Relaxed point defects in Rb2TeCl4 (P4/mmm)

Each is one defect in a periodic cell, named by the atoms that it adds and removes. Nearby atoms may have rearranged, and its site needn't be the most stable one. Unless it was free, the lattice is the bulk crystal's, which may come from another functional.

One Te vacancy (Cl40Rb20Te9), relaxed in r2SCAN+rVV10:
69
Lattice="7.357 7.357 0 -7.357 7.357 0 0 0 21.6694" pbc="T T T"
Cl -2.01 2.019 0
Cl 2.01 2.019 0
Cl -5.35 5.359 0
Cl 5.35 5.359 0
Cl -1.788 5.578 0
Cl 1.788 5.578 0
Te 0 7.365 0
Cl -1.788 9.154 0
Cl 1.788 9.154 0
Rb 0 3.384 1.962
Rb -3.982 7.366 1.962
Rb 3.982 7.366 1.962
Rb 0 11.348 1.962
Te 0 7.365 3.961
Cl -1.822 5.543 4.074
Cl 1.822 5.543 4.074
Cl -1.822 9.187 4.074
Cl 1.822 9.187 4.074
Te 0 0.008 4.44
Cl -1.838 1.846 4.452
Cl 1.838 1.846 4.452
Cl -5.519 5.527 4.452
Cl 5.519 5.527 4.452
Rb 0 3.776 6.383
Rb -3.59 7.366 6.383
Rb 3.59 7.366 6.383
Rb 0 10.956 6.383
Te 0 0.008 8.644
Cl -1.838 1.846 8.637
Cl 1.838 1.846 8.637
Cl -5.519 5.527 8.638
Cl -1.84 5.525 8.644
Cl 1.84 5.525 8.644
Cl 5.519 5.527 8.638
Te 0 7.365 8.623
Cl -1.84 9.206 8.644
Cl 1.84 9.206 8.644
Rb 0 3.666 10.835
Rb -3.701 7.365 10.835
Rb 3.701 7.365 10.835
Rb 0 11.068 10.835
Te 0 0.008 13.026
Cl -1.838 1.846 13.032
Cl 1.838 1.846 13.032
Cl -5.519 5.527 13.031
Cl -1.84 5.525 13.025
Cl 1.84 5.525 13.025
Cl 5.519 5.527 13.031
Te 0 7.365 13.046
Cl -1.84 9.206 13.026
Cl 1.84 9.206 13.026
Rb 0 3.776 15.286
Rb -3.59 7.366 15.286
Rb 3.59 7.366 15.286
Rb 0 10.956 15.286
Te 0 0.008 17.229
Cl -1.838 1.846 17.217
Cl 1.838 1.846 17.217
Cl -5.519 5.527 17.217
Cl 5.519 5.527 17.217
Cl -1.822 5.543 17.595
Cl 1.822 5.543 17.595
Cl -1.822 9.187 17.595
Cl 1.822 9.187 17.595
Te 0 7.365 17.709
Rb 0 3.384 19.707
Rb -3.982 7.366 19.707
Rb 3.982 7.366 19.707
Rb 0 11.348 19.707
